Relaxed surfaces of CsLiGa2Se2Te2 (I-4m2)

Miller indices refer to the conventional cell with roughly a = 4.2 Å, c = 27.3 Å. A slab's termination, or an adsorbate's site, needn't be the most stable one. Unless it was free, the lattice is the bulk crystal's, which may come from another functional.

A (116) slab (5 Cs, 10 Ga, 5 Li, 10 Se and 10 Te atoms), relaxed in r2SCAN+rVV10 with the first 14 atoms held:
40
Lattice="5.797 0 0 0 16.3246 0 0 0 28.8123" pbc="T T F"
Se 4.348 11.237 12.407
Ga 0 9.29 12.894
Te 1.449 1.449 13.096
Te 4.348 7.156 13.263
Ga 2.899 15.64 13.465
Se 1.449 13.693 13.952
Cs 4.348 3.531 14.406
Li 2.899 11.693 14.406
Se 1.449 9.693 14.86
Ga 2.899 7.746 15.347
Te 4.348 16.23 15.549
Te 1.449 5.612 15.716
Ga 0 14.096 15.919
Se 4.348 12.149 16.405
Te 1.569 4.514 7.825
Cs 4.446 6.703 8.67
Se 1.121 0.41 9.074
Ga 2.235 2.509 9.075
Li 2.677 14.889 9.744
Se 1.57 12.7 9.783
Te 4.309 3.018 10.544
Te 1.318 8.766 10.662
Ga 2.561 10.986 10.87
Ga 5.653 0.843 11.115
Se 4.324 15.184 11.542
Cs 1.437 5.198 11.814
Li 0.106 13.212 11.801
Cs 1.437 1.863 16.999
Li 0.106 10.173 17.011
Se 4.324 8.202 17.27
Ga 5.653 6.218 17.698
Ga 2.561 12.399 17.942
Te 1.318 14.619 18.15
Te 4.309 4.043 18.268
Se 1.57 10.685 19.029
Li 2.677 8.496 19.069
Ga 2.235 4.552 19.737
Se 1.121 6.651 19.738
Cs 4.446 0.358 20.142
Te 1.569 2.547 20.987

A (101) slab (6 Cs, 12 Ga, 6 Li, 12 Se and 12 Te atoms), relaxed in r2SCAN+rVV10 with the first 18 atoms held:
48
Lattice="8.1982 0 0 -2.0496 13.9672 0 0 0 28.5442" pbc="T T F"
Te 0 8.364 12.245
Te 4.099 8.364 12.245
Li 2.05 12.764 12.898
Li 6.149 12.764 12.898
Se 2.05 0.232 13.11
Se 6.149 0.232 13.11
Cs 2.05 5.63 13.911
Cs 6.149 5.63 13.911
Ga 0 9.655 14.508
Ga 4.099 9.655 14.508
Se 2.05 11.028 14.712
Se 6.149 11.028 14.712
Ga 2.05 1.305 15.342
Ga 6.149 1.305 15.342
Te 0 2.897 15.578
Te 4.099 2.897 15.578
Te 0 7.762 16.299
Te 4.099 7.762 16.299
Te -0.864 8.417 8.213
Cs 6.347 4.347 8.268
Se 2.027 0.985 9.158
Se 6.102 0.964 9.228
Li 6.12 13.722 9.241
Li 2.004 13.667 9.305
Cs 2.136 6.606 9.552
Ga -0.507 9.847 10.224
Se 1.788 11.427 10.408
Se 5.956 11.599 10.582
Ga 3.87 10.513 10.898
Ga 2.049 1.965 11.262
Ga 6.147 1.98 11.333
Te 0.013 3.636 11.497
Te 4.095 3.653 11.457
Li 2.083 11.924 17.039
Li 6.121 11.916 17.045
Se 0 13.446 16.983
Se 4.103 13.465 16.996
Ga 0.011 9.48 18.219
Cs 2.03 5.062 18.33
Cs 6.171 5.072 18.323
Ga 4.106 8.816 18.707
Ga 2.055 0.827 18.867
Ga 6.148 0.854 18.876
Se 2.038 10.371 19.011
Se 6.18 10.363 19.017
Te 0.009 1.709 20.127
Te 4.096 1.734 20.114
Te 4.1 7.109 20.532

A (001) slab (2 Cs, 4 Ga, 2 Li, 4 Se and 4 Te atoms), relaxed in r2SCAN+rVV10:
16
Lattice="5.797 0 0 0 5.797 0 0 0 30.196" pbc="T T F"
Cs 1.449 1.449 8.545
Te 4.348 1.449 10.642
Te 1.449 4.348 10.646
Ga 2.922 2.919 12.254
Ga 5.774 5.777 12.254
Se 1.449 1.449 13.617
Se 4.348 4.348 13.67
Li 2.867 0 15.098
Li 0.031 2.899 15.098
Se 4.348 1.449 16.526
Se 1.449 4.348 16.579
Ga 5.774 0.02 17.942
Ga 2.922 2.878 17.942
Te 1.449 1.449 19.55
Te 4.348 4.348 19.554
Cs 1.449 4.348 21.651

A (1 1 12) slab (12 Cs, 24 Ga, 12 Li, 24 Se and 24 Te atoms), relaxed in r2SCAN+rVV10 with the first 38 atoms held:
96
Lattice="11.594 0 0 2.8985 22.211 0 0 0 27.1978" pbc="T T F"
Te 7.246 19.304 11.673
Te 13.043 19.304 11.673
Cs 4.348 0.893 11.796
Cs 10.145 0.893 11.796
Te 4.348 4.692 11.919
Te 10.145 4.692 11.919
Ga 5.797 6.828 12.277
Ga 11.594 6.828 12.277
Se 4.348 8.826 12.463
Se 10.145 8.826 12.463
Li 5.797 10.863 12.697
Li 11.594 10.863 12.697
Se 4.348 12.901 12.932
Se 10.145 12.901 12.932
Ga 5.797 14.899 13.118
Ga 11.594 14.899 13.118
Te 4.348 17.035 13.476
Te 10.145 17.035 13.476
Cs 4.348 20.834 13.599
Cs 10.145 20.834 13.599
Te 1.449 2.422 13.722
Te 7.246 2.422 13.722
Ga 2.899 4.558 14.08
Ga 8.696 4.558 14.08
Se 1.449 6.557 14.266
Se 7.246 6.557 14.266
Li 2.899 8.594 14.5
Li 8.696 8.594 14.5
Se 1.449 10.631 14.735
Se 7.246 10.631 14.735
Ga 2.899 12.63 14.921
Ga 8.696 12.63 14.921
Te 7.246 14.765 15.279
Te 13.043 14.765 15.279
Cs 7.246 18.565 15.402
Cs 13.043 18.565 15.402
Te 4.348 0.153 15.524
Te 10.145 0.153 15.524
Cs 10.074 6.019 8.044
Te 4.28 9.289 8.197
Te 9.983 9.528 8.218
Se 4.598 13.288 8.723
Se 10.447 13.364 8.758
Ga 5.541 11.266 9.2
Ga 11.426 11.37 9.256
Li 5.603 15.411 9.323
Li 11.442 15.488 9.342
Se 4.065 17.446 9.353
Se 9.861 17.469 9.353
Te 4.46 21.735 9.672
Te 10.259 21.758 9.67
Cs 1.541 3.312 9.994
Cs 7.147 3.346 10.01
Te 7.106 7.04 10.023
Te 1.374 6.969 10.067
Ga 5.176 19.398 10.114
Ga 10.973 19.42 10.116
Ga 2.991 8.98 10.406
Ga 8.716 9.037 10.458
Li 3.077 13.123 10.711
Li 8.86 13.138 10.705
Se 1.62 11.038 10.781
Se 7.358 11.081 10.763
Se 7.234 15.091 11.136
Se 13.045 15.084 11.154
Ga 2.785 17.06 11.403
Ga 8.578 17.059 11.399
Ga 5.683 2.399 15.797
Ga 11.478 2.396 15.797
Se 4.344 4.369 16.055
Se 10.138 4.371 16.05
Se 4.518 8.418 16.417
Se 10.258 8.378 16.434
Li 5.97 6.329 16.49
Li 11.764 6.325 16.492
Ga 11.614 10.422 16.741
Ga 5.889 10.476 16.792
Ga 2.277 0.046 17.082
Ga 8.076 0.05 17.085
Te 4.273 12.487 17.131
Te 10.004 12.419 17.174
Cs 4.438 16.141 17.201
Cs 10.046 16.115 17.188
Te 4.461 19.921 17.527
Te 10.259 19.922 17.529
Se 1.161 1.994 17.846
Se 6.968 2.006 17.843
Li 2.746 3.972 17.868
Li 8.504 4.043 17.864
Ga 2.73 8.089 17.944
Ga 8.441 8.19 17.997
Se 1.749 6.096 18.445
Se 7.501 6.166 18.471
Te 12.881 9.931 18.981
Te 7.177 10.165 19.001
Cs 12.972 13.441 19.155

A (118) slab (5 Cs, 10 Ga, 5 Li, 10 Se and 10 Te atoms), relaxed in r2SCAN+rVV10 with the first 13 atoms held:
40
Lattice="5.797 0 0 2.8985 18.0361 0 0 0 26.8421" pbc="T T F"
Li 5.797 12.446 11.52
Se 4.348 10.404 11.698
Ga 5.797 8.408 11.916
Te 4.348 6.244 11.991
Cs 4.348 2.497 12.631
Ga 2.899 14.621 13.346
Te 7.246 16.786 13.27
Se 7.246 12.626 13.563
Li 2.899 10.583 13.741
Se 1.449 8.54 13.918
Ga 2.899 6.545 14.136
Te 1.449 4.381 14.211
Cs 1.449 0.634 14.851
Cs 4.246 6.438 8.095
Te 4.47 2.669 8.521
Se 6.898 16.416 9.09
Ga 5.13 0.437 9.421
Se 7.269 12.236 9.356
Te 1.324 8.223 9.612
Li 2.591 14.433 9.575
Ga 2.554 10.434 10.162
Cs 1.51 4.335 10.387
Te 1.408 0.641 10.935
Ga 5.675 16.441 11.232
Se 4.302 14.456 11.329
Te 4.267 14.967 15.521
Se 4.487 10.823 15.647
Ga 5.833 12.909 15.584
Se 4.352 6.772 16.058
Li 5.927 8.794 16.155
Ga 5.66 4.746 16.268
Te 4.327 2.524 16.505
Ga 2.674 10.893 17.208
Te 7.129 12.974 17.822
Li 2.76 6.832 17.934
Cs 7.428 16.72 17.873
Ga 2.253 2.846 18.047
Se 1.723 9.017 18.066
Se 1.155 4.939 18.31
Te 1.615 0.71 19.028

A (118) slab (10 Cs, 20 Ga, 10 Li, 20 Se and 20 Te atoms), relaxed in r2SCAN+rVV10 with the first 30 atoms held:
80
Lattice="5.797 0 0 0 36.0723 0 0 0 27.4815" pbc="T T F"
Se 4.348 10.404 11.698
Se 1.449 28.44 11.698
Ga 0 8.408 11.916
Ga 2.899 26.444 11.916
Te 4.348 6.244 11.991
Te 1.449 24.28 11.991
Cs 4.348 2.497 12.631
Cs 1.449 20.533 12.631
Ga 2.899 14.621 13.346
Te 1.449 16.786 13.27
Ga 0 32.658 13.346
Te 4.348 34.822 13.27
Se 1.449 12.626 13.563
Se 4.348 30.662 13.563
Li 2.899 10.583 13.741
Li 0 28.619 13.741
Se 1.449 8.54 13.918
Se 4.348 26.576 13.918
Ga 2.899 6.545 14.136
Ga 0 24.581 14.136
Te 1.449 4.381 14.211
Te 4.348 22.417 14.211
Cs 1.449 0.634 14.851
Cs 4.348 18.67 14.851
Te 4.348 14.923 15.49
Te 1.449 32.959 15.49
Ga 0 12.758 15.566
Ga 2.899 30.794 15.566
Se 4.348 10.763 15.783
Se 1.449 28.799 15.783
Cs 4.246 6.348 8.02
Te 4.478 2.68 8.549
Te 1.606 20.489 8.476
Se 4.019 34.457 9.101
Se 1.129 16.236 9.153
Se 1.56 12.184 9.276
Se 4.494 30.285 9.328
Ga 5.139 0.43 9.449
Ga 2.237 18.341 9.418
Li 5.577 32.451 9.491
Te 1.324 8.172 9.629
Li 2.698 14.362 9.569
Te 4.137 26.282 9.625
Cs 4.512 22.588 9.79
Ga 2.573 10.367 10.132
Ga 5.452 28.388 10.141
Cs 1.527 4.275 10.363
Te 1.421 0.64 10.957
Te 4.314 18.637 10.956
Ga 5.654 16.44 11.21
Ga 2.781 34.443 11.234
Se 1.412 32.48 11.329
Li 0.114 12.446 11.368
Se 4.33 14.397 11.403
Li 3.004 30.454 11.364
Se 4.33 6.77 16.079
Li 0.114 8.72 16.113
Li 3.004 26.784 16.118
Ga 2.781 22.796 16.248
Se 1.412 24.758 16.152
Ga 5.654 4.726 16.271
Te 4.314 2.529 16.525
Te 1.421 20.527 16.525
Cs 1.527 16.892 17.118
Ga 2.573 10.8 17.349
Ga 5.452 28.851 17.34
Cs 4.512 34.651 17.691
Li 2.698 6.805 17.912
Te 1.324 12.994 17.852
Te 4.137 30.957 17.856
Ga 5.139 20.736 18.033
Li 5.577 24.787 17.991
Ga 2.237 2.825 18.064
Se 1.56 8.982 18.206
Se 4.494 26.953 18.153
Se 1.129 4.93 18.329
Se 4.019 22.782 18.381
Te 4.478 18.487 18.932
Te 1.606 0.677 19.005
Cs 4.246 14.818 19.461

A (1 1 12) slab (6 Cs, 12 Ga, 6 Li, 12 Se and 12 Te atoms), relaxed in r2SCAN+rVV10 with the first 19 atoms held:
48
Lattice="5.797 0 0 2.8985 22.211 0 0 0 27.0752" pbc="T T F"
Te 7.246 19.304 11.673
Cs 4.348 0.893 11.796
Te 4.348 4.692 11.919
Ga 5.797 6.828 12.277
Se 4.348 8.826 12.463
Li 5.797 10.863 12.697
Se 4.348 12.901 12.932
Ga 5.797 14.899 13.118
Te 4.348 17.035 13.476
Cs 4.348 20.834 13.599
Te 1.449 2.422 13.722
Ga 2.899 4.558 14.08
Se 1.449 6.557 14.266
Li 2.899 8.594 14.5
Se 1.449 10.631 14.735
Ga 2.899 12.63 14.921
Te 7.246 14.765 15.279
Cs 7.246 18.565 15.402
Te 4.348 0.153 15.524
Cs 4.294 5.981 8.118
Te 4.217 9.513 8.191
Se 4.609 13.376 8.69
Ga 5.617 11.415 9.222
Li 5.613 15.503 9.333
Se 4.05 17.493 9.338
Te 4.475 21.767 9.639
Te 1.371 7.028 10.033
Cs 1.432 3.246 10.148
Ga 5.189 19.421 10.112
Ga 2.967 9.083 10.445
Li 3.107 13.202 10.743
Se 1.598 11.108 10.77
Se 7.234 15.106 11.116
Ga 2.795 17.058 11.41
Ga 5.672 2.393 15.81
Se 4.351 4.385 16.027
Se 4.486 8.44 16.419
Li 5.929 6.391 16.529
Ga 5.849 10.509 16.781
Ga 2.267 0.059 17.086
Te 4.206 12.455 17.138
Cs 4.374 16.02 17.429
Te 4.45 19.939 17.501
Se 1.181 2.034 17.834
Li 2.734 4.067 17.871
Ga 2.657 8.249 17.966
Se 1.742 6.193 18.406
Te 1.368 10.186 18.977

A (314) slab (9 Cs, 18 Ga, 9 Li, 18 Se and 18 Te atoms), relaxed in r2SCAN+rVV10 with the first 28 atoms held:
72
Lattice="12.9625 0 0 -1.2963 14.0571 0 0 0 28.78" pbc="T T F"
Li 2.593 1.434 12.196
Te 9.722 11 12.379
Se 7.129 2.98 12.565
Ga 7.778 12.701 12.719
Cs 3.241 8.582 12.833
Ga 5.185 4.464 12.946
Se 0.648 0.128 13.1
Te 9.722 6.165 13.286
Li 11.666 1.673 13.47
Te 5.833 11.239 13.653
Se 3.241 3.219 13.839
Ga 3.889 12.94 13.993
Cs -0.648 8.822 14.107
Ga 1.296 4.703 14.22
Se 9.722 0.367 14.374
Te 5.833 6.404 14.56
Li 7.778 1.913 14.744
Te 1.944 11.478 14.927
Se 12.314 3.458 15.113
Ga 0 13.179 15.267
Cs 8.426 9.061 15.381
Ga 10.37 4.942 15.494
Se 5.833 0.606 15.648
Te 1.944 6.644 15.834
Li 3.889 2.152 16.018
Te 11.018 11.717 16.201
Se 8.426 3.697 16.387
Ga 9.074 13.418 16.541
Te 11.156 4.908 8.384
Cs 2.325 6.826 8.53
Te 3.949 10.484 8.977
Te 8.291 5.387 9.421
Se 12.708 0.052 9.551
Li 10.294 0.748 9.972
Se 1.007 2.038 9.993
Cs 10.961 8.064 10.193
Ga 12.311 3.813 10.445
Cs 7.007 9.296 10.428
Se 7.176 13.316 10.537
Ga 2.751 11.888 10.58
Te 5.232 5.768 10.658
Te 0.45 10.789 10.867
Li 6.788 0.902 11.134
Se 10.561 2.64 11.535
Ga 11.635 12.576 11.509
Ga 8.876 4.326 11.697
Te 0.738 5.676 11.827
Se 3.26 13.895 11.819
Ga 6.595 5.325 16.747
Se 1.948 0.83 16.856
Cs 4.625 9.468 16.919
Te 11.041 6.901 17.225
Li 0.033 2.335 17.307
Ga 2.53 4.942 17.609
Se 4.618 3.907 17.75
Te 7.214 12.029 17.755
Ga 5.184 13.791 17.859
Se 11.014 1.115 18.001
Cs 0.651 9.648 18.305
Li 9.107 2.548 18.524
Te 7.05 7.053 18.624
Ga 0.97 13.396 18.711
Ga 11.662 5.091 18.882
Se 0.903 4.127 19.118
Te 3.279 12.414 19.127
Se 7.157 1.36 19.412
Cs 9.438 9.839 19.819
Li 5.448 2.929 19.911
Ga 9.281 13.715 20.076
Ga 7.588 4.77 20.19
Se 10.124 4.229 20.348
Te -0.798 12.663 20.3

A (1 1 12) slab (12 Cs, 24 Ga, 12 Li, 24 Se and 24 Te atoms), relaxed in r2SCAN+rVV10 with the first 38 atoms held:
96
Lattice="5.797 0 0 0 44.422 0 0 0 27.1978" pbc="T T F"
Te 1.449 19.304 11.673
Te 4.348 41.516 11.673
Cs 4.348 0.893 11.796
Cs 1.449 23.104 11.796
Te 4.348 4.692 11.919
Te 1.449 26.903 11.919
Ga 0 6.828 12.277
Ga 2.899 29.039 12.277
Se 4.348 8.826 12.463
Se 1.449 31.037 12.463
Li 0 10.863 12.697
Li 2.899 33.074 12.697
Se 4.348 12.901 12.932
Se 1.449 35.112 12.932
Ga 0 14.899 13.118
Ga 2.899 37.11 13.118
Te 4.348 17.035 13.476
Te 1.449 39.246 13.476
Cs 4.348 20.834 13.599
Cs 1.449 43.045 13.599
Te 1.449 2.422 13.722
Te 4.348 24.633 13.722
Ga 2.899 4.558 14.08
Ga 0 26.769 14.08
Se 1.449 6.557 14.266
Se 4.348 28.768 14.266
Li 2.899 8.594 14.5
Li 0 30.805 14.5
Se 1.449 10.631 14.735
Se 4.348 32.842 14.735
Ga 2.899 12.63 14.921
Ga 0 34.841 14.921
Te 1.449 14.765 15.279
Te 4.348 36.976 15.279
Cs 1.449 18.565 15.402
Cs 4.348 40.776 15.402
Te 4.348 0.153 15.524
Te 1.449 22.364 15.524
Cs 4.294 5.972 8.075
Te 4.209 9.517 8.196
Te 1.453 31.411 8.267
Se 4.598 13.4 8.712
Se 1.71 35.438 8.721
Ga 5.596 11.427 9.221
Ga 2.687 33.432 9.222
Li 5.656 15.5 9.347
Se 4.08 17.455 9.344
Li 2.685 37.58 9.31
Se 1.162 39.667 9.349
Te 4.457 21.742 9.652
Te 1.569 43.963 9.678
Cs 4.364 25.663 9.807
Te 1.371 7.022 10.038
Te 4.217 29.227 10.042
Cs 1.432 3.199 10.108
Ga 5.187 19.43 10.086
Ga 2.281 41.598 10.123
Ga 2.952 9.084 10.444
Ga 0.063 31.182 10.442
Li 3.08 13.186 10.718
Li 0.174 35.31 10.706
Se 1.58 11.112 10.779
Se 4.509 33.248 10.754
Se 4.329 37.296 11.122
Se 1.462 15.097 11.161
Ga 2.793 17.091 11.38
Ga 5.682 39.245 11.406
Ga 5.692 2.366 15.817
Ga 2.783 24.635 15.792
Se 4.361 4.361 16.036
Se 1.431 26.583 16.076
Se 4.479 8.345 16.419
Se 1.611 30.631 16.444
Li 0.182 6.271 16.48
Li 3.072 28.569 16.492
Ga 0.053 10.374 16.754
Ga 2.962 32.698 16.756
Ga 2.289 0.028 17.111
Cs 4.331 16.258 17.09
Ga 5.179 22.281 17.074
Te 4.27 12.435 17.16
Te 1.319 34.652 17.156
Cs 1.465 38.217 17.391
Te 4.468 19.917 17.52
Te 1.559 42.138 17.546
Se 4.061 24.213 17.849
Se 1.182 2.002 17.854
Li 2.758 3.958 17.851
Li 5.584 26.3 17.887
Ga 2.697 8.03 17.977
Ga 5.585 30.448 17.975
Se 1.7 6.057 18.486
Se 4.609 28.441 18.477
Te 4.352 32.469 18.931
Te 1.31 9.94 19.002
Cs 1.395 13.486 19.123

A (215) slab (6 Cs, 12 Ga, 6 Li, 12 Se and 12 Te atoms), relaxed in r2SCAN+rVV10 with the first 20 atoms held:
48
Lattice="9.1659 0 0 -4.5829 14.5562 0 0 0 28.6336" pbc="T T F"
Te 0 13.22 11.861
Ga 2.75 0.48 12.225
Li 5.5 3.463 12.201
Ga -0.917 6.446 12.177
Te 0 8.551 13.41
Se 3.666 2.375 13.527
Se 6.416 5.417 13.484
Cs 2.75 11.174 13.506
Te -3.666 13.797 13.601
Li 1.833 4.04 13.941
Ga 4.583 7.024 13.917
Ga 8.249 1.057 13.964
Te 5.5 9.128 15.15
Se 2.75 5.994 15.224
Cs -0.917 11.751 15.245
Se 0 2.952 15.267
Te 1.833 14.374 15.341
Ga 4.583 1.634 15.704
Li 7.333 4.617 15.68
Ga 0.917 7.601 15.657
Cs 5.474 8.016 7.601
Te 2.423 6.071 7.826
Te -2.165 11.834 7.956
Cs 1.286 10.021 8.525
Ga -3.173 13.671 9.228
Te 3.526 12.901 9.629
Te -0.901 7.404 9.809
Se 2.196 1.214 9.969
Ga 1.715 6.453 10.187
Li 0.295 2.809 10.43
Ga 2.128 14.375 11.122
Te 3.716 7.805 11.478
Cs -2.709 10.35 11.492
Se 7.462 1.945 11.787
Se 0.833 4.796 11.799
Se 5.364 3.556 16.787
Se -0.821 6.475 17.025
Ga 6.277 7.619 17.016
Te 1.785 9.664 17.024
Ga 1.476 2.418 17.074
Te 2.865 0.317 17.208
Li 3.542 5.031 17.584
Cs 7.331 1.591 18.8
Se 1.529 3.85 18.824
Se 4.916 7.054 18.807
Ga 2.753 8.146 18.85
Li 0.351 6.028 19.231
Se 1.657 7.5 20.679

A (213) slab (6 Cs, 12 Ga, 6 Li, 12 Se and 12 Te atoms), relaxed in r2SCAN+rVV10 with the first 18 atoms held:
48
Lattice="9.1659 0 0 -0.9166 14.0869 0 0 0 26.7486" pbc="T T F"
Cs 6.416 7.491 11.367
Te 0 10.082 11.786
Se 2.75 13.201 12.1
Se 6.416 2.138 12.432
Ga 7.333 11.839 12.371
Li 1.833 0.716 12.715
Te 0 5.258 12.746
Ga 4.583 3.679 13.06
Cs 2.75 7.849 13.165
Te 5.5 10.439 13.584
Se 8.249 13.559 13.897
Se 2.75 2.496 14.23
Ga 3.666 12.197 14.169
Li 7.333 1.074 14.513
Te 5.5 5.616 14.544
Ga 0.917 4.037 14.858
Cs 8.249 8.206 14.963
Te 1.833 10.797 15.382
Te 7.598 10.77 7.541
Cs 0.66 7.652 8.284
Se 1.424 12.975 8.634
Se 3.719 0.862 8.844
Li 8.161 13.461 8.931
Te 7.592 4.746 9.021
Ga 5.802 11.063 9.181
Te 3.632 9.757 9.66
Ga 2.456 2.451 10.106
Se 6.295 12.98 10.532
Ga 1.917 11.55 10.61
Se 0.42 1.55 10.706
Te 3.664 4.594 10.722
Li 5.319 0.493 10.887
Ga 8.063 3.491 11.118
Se 4.556 13.829 15.664
Ga -0.045 12.575 15.932
Se 8.449 2.75 16.073
Li 3.609 1.303 16.235
Ga 6.686 4.204 16.61
Te 1.715 5.934 16.693
Ga 4.161 5.249 16.996
Cs 4.519 9.103 16.999
Se 1.738 0.157 17.392
Te 7.465 11.128 17.419
Ga 6.268 13.614 17.489
Se 4.823 3.026 17.581
Li 8.989 1.432 18.069
Te 6.435 6.306 18.136
Cs 1.559 11.505 19.188

A (318) slab (9 Cs, 18 Ga, 9 Li, 18 Se and 18 Te atoms), relaxed in r2SCAN+rVV10 with the first 29 atoms held:
72
Lattice="12.9625 0 0 3.8888 14.7569 0 0 0 27.1835" pbc="T T F"
Te 4.537 11.275 11.671
Ga 15.555 13.01 11.712
Se 7.129 14.537 11.831
Li 1.296 1.366 11.928
Se 5.833 2.952 12.025
Ga 3.889 4.48 12.144
Te 8.426 6.215 12.185
Cs 11.018 8.973 12.535
Te 13.611 11.73 12.884
Ga 11.666 13.465 12.926
Se 12.314 0.236 13.044
Li 10.37 1.822 13.141
Se 1.944 3.408 13.239
Ga 12.963 4.936 13.357
Te 4.537 6.67 13.399
Cs 7.129 9.428 13.748
Te 9.722 12.186 14.098
Ga 7.778 13.92 14.139
Se 8.426 0.691 14.258
Li 6.481 2.277 14.355
Se 11.018 3.863 14.452
Ga 9.074 5.391 14.571
Te 13.611 7.126 14.612
Cs 3.241 9.883 14.962
Te 5.833 12.641 15.311
Ga 3.889 14.376 15.353
Se 4.537 1.147 15.472
Li 2.593 2.733 15.569
Se 7.129 4.319 15.666
Cs 9.967 7.262 8.202
Te 7.3 4.684 8.318
Se 3.634 1.06 8.416
Se 6.267 13.783 8.374
Li 3.883 14.415 8.677
Te 12.162 10.253 8.751
Ga 2.267 2.81 9.255
Se 14.94 13.277 9.465
Se 13.069 1.968 9.582
Te 3.274 5.062 9.611
Li 9.304 0.132 9.739
Ga 10.632 11.824 9.827
Cs 5.865 7.788 9.871
Te 8.296 10.769 10.114
Ga 11.435 3.501 10.436
Ga 6.511 12.615 10.601
Se 10.988 14.051 10.63
Li 5.131 0.919 10.664
Ga 7.584 4.198 10.752
Cs 14.825 8.708 10.833
Se 9.45 2.42 10.851
Te 12.363 5.77 10.883
Ga 5.189 5.776 15.766
Te 9.544 7.595 15.982
Se 0.626 1.614 16.452
Cs 12.412 10.355 16.484
Ga 9.08 0.202 16.595
Te 14.979 13.177 16.738
Li 11.758 3.219 16.826
Se 3.474 4.592 16.915
Ga 1.645 6.164 16.893
Te 5.569 7.958 17.292
Ga 8.767 14.701 17.511
Cs 8.318 10.882 17.743
Se 9.779 2.066 17.82
Li 8.195 3.862 17.882
Ga 10.34 5.682 17.99
Te 11.069 13.743 18.033
Se 12.786 5.332 18.197
Te 2.905 8.186 18.21
Ga 0.219 0.591 18.75
Te 6.991 14.289 19.203
Cs 4.197 11.696 19.394

A (112) slab (4 Cs, 8 Ga, 4 Li, 8 Se and 8 Te atoms), relaxed in r2SCAN+rVV10 with the first 12 atoms held:
32
Lattice="5.797 0 0 0 14.1167 0 0 0 29.3525" pbc="T T F"
Se 1.449 11.804 12.652
Se 4.348 0.527 13.248
Ga 2.899 10.148 13.785
Te 1.449 3.461 13.864
Cs 4.348 5.868 14.368
Li 0 12.926 14.368
Te 1.449 8.275 14.873
Ga 2.899 1.589 14.951
Se 4.348 11.209 15.489
Se 1.449 14.049 16.085
Ga 0 9.553 16.622
Te 4.348 2.866 16.7
Te 1.548 4.611 7.83
Cs 4.338 7.209 7.877
Te 1.26 9.784 8.833
Ga 2.228 3.112 9.641
Se 1.118 1.133 10.385
Te 4.29 4.075 10.897
Ga 0.452 10.307 11.064
Cs 1.375 6.55 11.209
Li 2.707 13.737 11.569
Te 4.233 8.944 11.887
Ga 5.674 2.254 12.157
Li 2.995 12.437 17.343
Ga 5.469 0.685 17.455
Cs 1.481 5.174 17.885
Te 4.413 7.704 17.903
Se 1.316 10.733 18.25
Se 4.485 13.59 19.065
Ga 3.13 9.522 19.241
Li 5.598 11.553 20.142
Se 3.708 10.32 21.229

A (112) slab (6 Cs, 12 Ga, 6 Li, 12 Se and 12 Te atoms), relaxed in r2SCAN+rVV10 with the first 12 atoms held:
48
Lattice="5.797 0 0 0 14.1167 0 0 0 35.026" pbc="T T F"
Se 4.348 11.209 15.489
Se 1.449 14.049 16.085
Ga 0 9.553 16.622
Te 4.348 2.866 16.7
Cs 1.449 5.273 17.205
Li 2.899 12.331 17.205
Te 4.348 7.68 17.71
Ga 0 0.993 17.788
Se 1.449 10.614 18.326
Se 4.348 13.454 18.921
Te 1.449 2.271 19.537
Ga 2.899 8.957 19.459
Te 1.51 4.578 7.821
Cs 4.32 7.204 7.88
Te 1.274 9.794 8.857
Ga 2.141 3.069 9.646
Se 1.038 1.09 10.408
Te 4.242 4.019 10.853
Ga 0.555 10.324 11.124
Cs 1.372 6.54 11.152
Li 2.688 13.732 11.547
Te 4.282 8.969 11.859
Ga 5.576 2.204 12.18
Se 1.587 11.776 12.73
Se 4.225 0.511 13.3
Te 1.383 3.492 13.818
Ga 3.004 10.077 13.837
Cs 4.298 5.888 14.224
Li 5.788 12.928 14.351
Te 1.406 8.268 14.816
Ga 2.814 1.639 14.976
Li 0 11.69 20.024
Cs 4.371 4.655 20.156
Ga 2.962 0.474 20.564
Te 1.501 7.014 20.561
Se 4.278 10.021 21.161
Se 1.618 12.839 21.639
Ga 5.727 8.314 22.148
Te 4.323 1.654 22.487
Ga 5.619 13.584 23.016
Li 3.015 11.273 23.09
Te 4.415 6.493 23.555
Cs 1.474 3.961 23.685
Se 1.265 9.508 23.784
Se 4.656 12.404 24.673
Ga 3.078 8.336 24.801
Li 5.637 10.303 25.74
Se 3.63 9.192 26.777

A (219) slab (7 Cs, 14 Ga, 7 Li, 14 Se and 14 Te atoms), relaxed in r2SCAN+rVV10 with the first 20 atoms held:
56
Lattice="9.1659 0 0 -2.7498 16.0914 0 0 0 26.8094" pbc="T T F"
Se 2.75 8.764 11.5
Ga 0.917 10.426 11.575
Cs 4.583 15.329 11.85
Se 0 5.803 12.2
Li 7.333 7.518 12.243
Te 1.833 12.748 12.324
Te 6.416 2.759 12.95
Ga 4.583 4.611 12.912
Se -0.917 9.704 13.074
Ga 6.416 11.366 13.149
Cs 3.666 0.177 13.424
Se 5.5 6.743 13.774
Li 3.666 8.458 13.817
Te -1.833 13.687 13.898
Te 2.75 3.699 14.524
Ga 0.917 5.55 14.486
Se 4.583 10.643 14.647
Ga 2.75 12.306 14.723
Cs 0 1.117 14.998
Se 1.833 7.682 15.348
Te 5.428 15.803 7.954
Cs 3.02 12.993 8.106
Se 0.416 6.689 8.24
Ga 6.957 1.664 8.815
Ga -0.726 8.452 8.96
Se 7.735 3.87 9.069
Te 0.148 10.819 9.075
Te 4.464 0.955 9.174
Li 5.813 5.391 9.313
Se 6.23 7.84 9.8
Cs -0.9 14.316 10.088
Ga 3.088 2.744 10.338
Li 1.669 6.576 10.426
Se 3.723 4.977 10.595
Ga 4.751 9.512 10.57
Te 5.591 11.843 10.615
Te 0.966 1.762 11.268
Ga 8.32 3.702 11.444
Li -0.094 9.357 15.445
Te 3.644 14.591 15.621
Ga 6.468 6.519 16.114
Se 0.886 11.616 16.112
Te -0.8 4.681 16.223
Ga -0.783 13.418 16.326
Cs 5.5 2.062 16.839
Se 7.177 8.622 16.751
Te -0.064 15.752 16.978
Li 5.418 10.323 17.102
Ga 3.241 7.576 17.289
Ga 5.377 14.425 17.599
Te 4.659 5.558 17.827
Se 6.717 12.494 17.83
Li 1.441 10.656 18.268
Se 3.469 9.428 18.576
Cs 1.546 2.811 18.795
Te 7.922 0.325 19.023
